Relaxed structures from a DFT study of one Na atom on free-standing monolayer 1H-WS2 with one W vacancy

They can include metastable forms and reference structures, such as a clean host or a free molecule. Learned potentials proposed many of the starting structures, and made any amorphous part.

A slab (NaS54W26, net moment 1 μB), relaxed in r2SCAN+rVV10:
81
Lattice="14.2655 8.2362 0 -14.2655 8.2362 0 0 0 17" pbc="T T F"
S 3.111 1.798 5.94
S 0.002 1.894 5.95
S -4.738 4.564 5.932
S -1.588 4.606 5.939
S 1.581 4.627 5.926
S 4.734 4.563 5.924
S 7.902 4.561 5.933
S -12.545 7.247 5.877
S -9.443 7.288 5.91
S -6.319 7.308 5.923
S -3.165 7.337 5.927
S 3.163 7.337 5.924
S 6.328 7.305 5.929
S -0.005 7.35 5.924
S -7.946 10.059 5.923
S -4.771 10.063 5.931
S -1.59 10.09 5.929
S 1.575 10.087 5.922
S 4.774 10.053 5.922
S 7.939 10.051 5.934
S -3.21 12.792 5.943
S 3.222 12.772 5.913
S 6.375 12.788 5.918
S -3.142 1.813 5.966
S 9.489 7.305 5.959
S -0.006 12.876 5.953
S -1.577 15.553 6.038
W 4.721 2.729 7.483
W -1.563 2.777 7.513
W 1.508 2.796 7.486
W -6.323 5.479 7.491
W -3.172 5.513 7.496
W 0 5.531 7.495
W 3.169 5.51 7.49
W 6.316 5.474 7.495
W -11.062 8.151 7.457
W -7.901 8.226 7.485
W -4.754 8.234 7.493
W 4.751 8.232 7.49
W 7.895 8.228 7.502
W 11.083 8.211 7.525
W -1.585 8.26 7.493
W 1.58 8.26 7.488
W -6.365 10.968 7.494
W -3.188 10.968 7.502
W -0.005 11.011 7.489
W 3.186 10.962 7.483
W 6.356 10.969 7.493
W 9.515 10.974 7.505
W -4.788 13.698 7.511
W 1.67 13.735 7.475
W 4.797 13.7 7.479
W -1.663 13.752 7.509
S -9.467 7.292 9.039
S -11.156 10.017 9.008
S 3.218 12.779 9.042
S 0.014 12.87 9.025
S 1.672 15.5 9.018
S -3.155 1.84 9.063
S 0.002 1.906 9.062
S -7.902 4.561 9.056
S -4.746 4.578 9.061
S -1.586 4.625 9.06
S 1.584 4.622 9.056
S 4.728 4.554 9.054
S -6.328 7.31 9.055
S -3.166 7.34 9.06
S 3.16 7.338 9.054
S 6.313 7.303 9.061
S 9.452 7.296 9.066
S 0 7.354 9.058
S -7.957 10.054 9.051
S -4.778 10.056 9.061
S -1.581 10.087 9.06
S 1.58 10.089 9.05
S 4.764 10.057 9.054
S 7.925 10.058 9.066
S -6.378 12.787 9.065
S -3.213 12.779 9.075
S -1.631 15.52 9.098
Na 11.146 8.141 11.123

A slab (NaS54W26, net moment 1 μB), relaxed in r2SCAN+rVV10:
81
Lattice="14.2655 8.2362 0 -14.2655 8.2362 0 0 0 17" pbc="T T F"
S -7.887 4.555 5.899
S -4.734 4.569 5.92
S 1.578 4.604 5.95
S 4.728 4.565 5.919
S 7.892 4.563 5.904
S -9.456 7.296 5.897
S -6.322 7.309 5.905
S -3.164 7.333 5.914
S -0.002 7.338 5.922
S 3.164 7.331 5.918
S 6.327 7.306 5.91
S 9.48 7.309 5.915
S -7.955 10.064 5.908
S -4.778 10.06 5.904
S -1.588 10.084 5.902
S 1.582 10.08 5.903
S 4.778 10.051 5.905
S 7.948 10.057 5.914
S -3.226 12.782 5.895
S 3.236 12.763 5.886
S -0.002 12.872 5.905
S -1.66 15.512 5.9
S 1.717 15.47 5.852
S -3.133 1.817 5.951
S 3.104 1.801 5.951
S -1.585 4.589 5.957
S 0.003 1.772 6.087
W 1.674 13.739 7.423
W -1.672 13.766 7.444
W -4.74 2.739 7.49
W 4.725 2.733 7.482
W -1.574 2.763 7.537
W 1.521 2.782 7.519
W -9.468 5.465 7.459
W -6.323 5.48 7.475
W -3.182 5.519 7.492
W -0.002 5.531 7.504
W 3.178 5.514 7.494
W 6.32 5.477 7.478
W 9.475 5.47 7.469
W -11.062 8.158 7.468
W -7.903 8.229 7.467
W -4.756 8.239 7.473
W 4.757 8.234 7.477
W 7.904 8.225 7.476
W 11.075 8.205 7.489
W -1.586 8.263 7.479
W 1.582 8.261 7.479
W -6.365 10.973 7.47
W -3.19 10.97 7.466
W -0.004 11.017 7.456
W 3.19 10.962 7.465
W 6.36 10.97 7.472
S 4.746 4.562 9.05
S -12.598 7.275 8.99
S -9.458 7.289 9.026
S -6.33 7.314 9.037
S 6.329 7.308 9.043
S 9.47 7.296 9.036
S -3.173 7.356 9.047
S 3.17 7.352 9.048
S -11.133 10.019 9.026
S -7.944 10.056 9.036
S -4.774 10.067 9.034
S -1.582 10.104 9.031
S 1.576 10.102 9.03
S 4.771 10.062 9.037
S 7.931 10.054 9.043
S -6.364 12.796 9.039
S -3.208 12.793 9.027
S 3.21 12.789 9.016
S 6.363 12.796 9.037
S 0.007 12.893 8.972
S -1.643 15.52 9.014
S -0.006 1.9 9.137
S -4.754 4.575 9.051
S -1.608 4.634 9.064
S 1.599 4.636 9.065
S -0.003 7.369 9.053
S 11.095 10.042 9.059
Na -0.012 3.662 11.148

A slab (NaS54W26, net moment 1 μB), relaxed in r2SCAN+rVV10:
81
Lattice="14.2655 8.2362 0 -14.2655 8.2362 0 0 0 17" pbc="T T F"
S 3.109 1.801 6.038
S -7.89 4.555 5.998
S -4.736 4.564 6.015
S -1.589 4.598 6.034
S 1.577 4.619 6.019
S 4.731 4.564 6.007
S 7.899 4.566 6.008
S -12.566 7.253 6.006
S -9.449 7.295 5.997
S -6.32 7.309 6
S -3.164 7.337 6.005
S -0.005 7.346 6.008
S 3.162 7.337 6.004
S 6.328 7.306 6.006
S 9.486 7.312 6.032
S -7.95 10.065 6.004
S -4.774 10.064 6.003
S -1.587 10.091 6.005
S 1.575 10.087 6.003
S 4.775 10.053 6
S 7.945 10.055 6.015
S -3.216 12.793 6.015
S 3.225 12.769 5.995
S -0.005 12.879 6.033
S -3.141 1.813 6.057
S -0.001 1.845 6.12
S 12.656 7.307 6.106
W -4.745 2.739 7.592
W 4.724 2.735 7.572
W -1.581 2.783 7.623
W 1.519 2.806 7.595
W -9.467 5.465 7.563
W -6.322 5.481 7.57
W -3.175 5.519 7.58
W -0.003 5.532 7.587
W 3.171 5.514 7.574
W 6.316 5.477 7.572
W 9.472 5.471 7.584
W -11.047 8.163 7.561
W -7.898 8.23 7.564
W -4.754 8.238 7.568
W 4.753 8.233 7.568
W 7.898 8.225 7.58
W 11.063 8.213 7.619
W -1.586 8.263 7.572
W 1.58 8.26 7.569
W -6.364 10.973 7.569
W -3.19 10.968 7.572
W -0.006 11.013 7.569
W 3.189 10.96 7.564
W 6.357 10.969 7.57
W 1.674 13.722 7.556
W -1.673 13.752 7.588
S -7.898 4.559 9.136
S -4.747 4.581 9.145
S 4.734 4.564 9.138
S 7.89 4.557 9.142
S -12.547 7.243 9.132
S -9.447 7.292 9.126
S -6.324 7.313 9.133
S -3.169 7.349 9.139
S 3.164 7.344 9.135
S 6.317 7.305 9.14
S -0.002 7.361 9.142
S -11.141 10.025 9.11
S -7.947 10.059 9.131
S -4.777 10.06 9.134
S -1.586 10.091 9.136
S 1.579 10.089 9.13
S 4.769 10.055 9.133
S 7.924 10.056 9.145
S -3.225 12.773 9.147
S 3.226 12.771 9.126
S 0.011 12.874 9.103
S -0.003 1.977 9.206
S -1.598 4.641 9.155
S 1.59 4.643 9.151
S 9.448 7.298 9.153
S 12.556 7.251 9.195
S 11.096 10.064 9.164
Na 0.038 16.446 11.005

A slab (NaS54W26, net moment 1 μB), relaxed in r2SCAN+rVV10:
81
Lattice="14.2655 8.2362 0 -14.2655 8.2362 0 0 0 17" pbc="T T F"
S -0.001 2.014 6.918
S -7.883 4.552 6.93
S -4.735 4.569 6.932
S 4.732 4.569 6.932
S 7.881 4.552 6.929
S -1.596 4.656 6.933
S 1.593 4.657 6.932
S -9.429 7.288 6.931
S -6.316 7.305 6.931
S 6.314 7.305 6.931
S 9.429 7.289 6.932
S -3.166 7.35 6.932
S -0.001 7.368 6.932
S 3.164 7.35 6.932
S -7.945 10.057 6.934
S -4.781 10.053 6.932
S -1.582 10.093 6.934
S 1.58 10.093 6.935
S 4.779 10.053 6.932
S 7.942 10.057 6.934
S -3.253 12.753 6.926
S 3.251 12.753 6.925
S -1.775 15.443 6.905
S 1.775 15.442 6.904
S -11.128 10.041 6.961
S 11.124 10.042 6.961
S 0 12.885 6.975
W -4.737 2.74 8.5
W 4.734 2.74 8.499
W -1.562 2.839 8.501
W 1.557 2.841 8.501
W -9.453 5.457 8.499
W -6.312 5.476 8.499
W -3.177 5.529 8.501
W 3.175 5.529 8.5
W 6.31 5.476 8.499
W 9.451 5.457 8.499
W -0.001 5.553 8.501
W -11.007 8.176 8.5
W -7.887 8.224 8.499
W -4.754 8.236 8.499
W 4.752 8.235 8.5
W 7.886 8.224 8.499
W 11.006 8.178 8.502
W -1.585 8.27 8.501
W 1.583 8.27 8.501
W -6.367 10.966 8.499
W -3.198 10.956 8.5
W -0.001 11.016 8.501
W 3.196 10.956 8.5
W 6.365 10.966 8.499
W -1.725 13.702 8.5
W 1.723 13.701 8.5
Na -0.001 16.454 8.499
S -11.127 10.04 10.039
S 11.123 10.042 10.041
S -0.001 12.886 10.026
S -0.001 2.013 10.084
S -7.883 4.552 10.069
S -4.735 4.57 10.068
S 4.733 4.569 10.068
S 7.88 4.552 10.069
S -1.596 4.656 10.07
S 1.594 4.657 10.07
S -9.429 7.288 10.067
S -6.316 7.305 10.068
S 6.314 7.305 10.068
S 9.427 7.289 10.067
S -3.166 7.351 10.069
S -0.001 7.368 10.069
S 3.165 7.35 10.069
S -7.945 10.057 10.065
S -4.782 10.053 10.067
S -1.582 10.094 10.067
S 1.58 10.093 10.066
S 4.78 10.053 10.067
S 7.942 10.057 10.065
S -3.253 12.754 10.075
S 3.252 12.753 10.075
S -1.775 15.443 10.096
S 1.774 15.442 10.096
